Relaxed structures from a DFT study of gaseous ZnH(SMe); name: hydrido(methanethiolato)zinc

They can include metastable forms and fragments. An ion may have rearranged or come apart. Learned potentials proposed many of the starting structures.

The neutral form of ZnH(SMe) (1 C, 4 H, 1 S and 1 Zn atoms, singlet), relaxed in ωB97X-D3(BJ):
7
pbc="F F F"
Zn 1.521 0.528 1.129
H 1.902 1.283 2.406
C -0.824 -0.338 -0.694
S 0.992 -0.54 -0.676
H -1.19 -0.852 -1.583
H -1.289 -0.792 0.18
H -1.112 0.711 -0.762

The cation of ZnH(SMe) (1 C, 4 H, 1 S and 1 Zn atoms, charge +1, doublet), relaxed in ωB97X-D3(BJ):
7
pbc="F F F"
Zn 1.639 0.926 0.817
H 2.101 1.948 1.831
C -0.892 -0.577 -0.515
S 0.882 -0.628 -0.721
H -1.34 -1.311 -1.181
H -1.145 -0.788 0.528
H -1.246 0.431 -0.759

The anion of ZnH(SMe) (1 C, 4 H, 1 S and 1 Zn atoms, charge -1, doublet), relaxed in ωB97X-D3(BJ):
7
pbc="F F F"
Zn 0.848 1.153 1.496
H 2.166 1.595 2.342
C -0.73 -0.562 -0.811
S 0.977 -0.386 -0.207
H -0.75 -0.494 -1.902
H -1.144 -1.531 -0.519
H -1.367 0.224 -0.399
